Relaxed point defects in Hf2Ta4C5 (C2/m)

Each is one defect in a periodic cell, named by the atoms that it adds and removes. Nearby atoms may have rearranged, and its site needn't be the most stable one. Unless it was free, the lattice is the bulk crystal's, which may come from another functional.

One C vacancy (C29Hf12Ta24), relaxed in r2SCAN:
65
Lattice="3.5952 0 -10.3709 10.032 -4.8031 -5.1299 -20.0641 0 10.2597" pbc="T T T"
Ta 8.106 -3.121 -11.669
C 6.343 -3.168 -10.359
Ta 4.574 -3.117 -9.058
Ta 1.843 -1.661 -9.071
C 2.691 -3.154 -7.777
C -0.05 -1.646 -7.797
C 5.432 -1.637 -7.767
C 10.924 -4.802 -7.722
Hf 3.651 -4.802 -6.502
Ta 0.815 -3.114 -6.516
Ta 6.317 -3.124 -6.48
Ta -1.938 -1.684 -6.518
Ta 3.555 -1.684 -6.494
Hf 0.915 -0.004 -6.52
C -0.946 -3.172 -5.201
C 4.541 -3.172 -5.17
C -3.697 -1.638 -5.22
C 1.798 -1.636 -5.185
Hf -0.055 -4.802 -3.869
Ta -8.243 -3.144 -3.918
Ta -2.721 -3.124 -3.891
Ta 2.78 -3.114 -3.854
Ta 0.041 -1.684 -3.877
Ta -5.438 -1.643 -3.899
Hf -8.288 -0.013 -3.931
Hf -2.801 0 -3.899
C -10.064 -3.156 -2.68
C -7.335 -1.647 -2.655
C -10.079 -0.001 -2.668
C -7.329 -4.802 -2.649
C -4.588 -3.161 -2.618
C 0.904 -3.154 -2.594
C -1.837 -1.637 -2.604
C 3.645 -1.646 -2.574
C -4.6 -0.019 -2.646
Ta -6.47 -3.121 -1.39
Ta -9.209 -1.686 -1.383
Hf -11.859 -0.005 -1.406
Hf -0.925 -0.019 -1.357
Ta -0.979 -3.117 -1.313
Ta -3.736 -1.687 -1.337
Ta 1.752 -1.661 -1.3
C -8.234 -3.172 -0.056
C -10.974 -1.634 -0.073
C -2.748 -3.168 -0.012
C -5.495 -1.634 -0.038
C 0 -1.624 0
Ta -12.733 -1.687 1.226
Hf -15.544 -0.019 1.246
Ta -9.999 -3.121 1.279
Ta -4.511 -3.121 1.298
Ta -7.26 -1.686 1.272
Hf -4.61 -0.005 1.295
C -11.881 -3.161 2.507
C -9.134 -1.647 2.544
C -11.869 -0.019 2.535
C -6.405 -3.156 2.569
C -6.39 -0.001 2.556
Ta -8.226 -3.144 3.807
Ta -11.031 -1.643 3.788
Hf -13.667 0 3.788
Hf -8.181 -0.013 3.819
C -12.772 -1.638 5.108
Ta -14.531 -1.684 6.407
Hf -17.384 -0.004 6.409
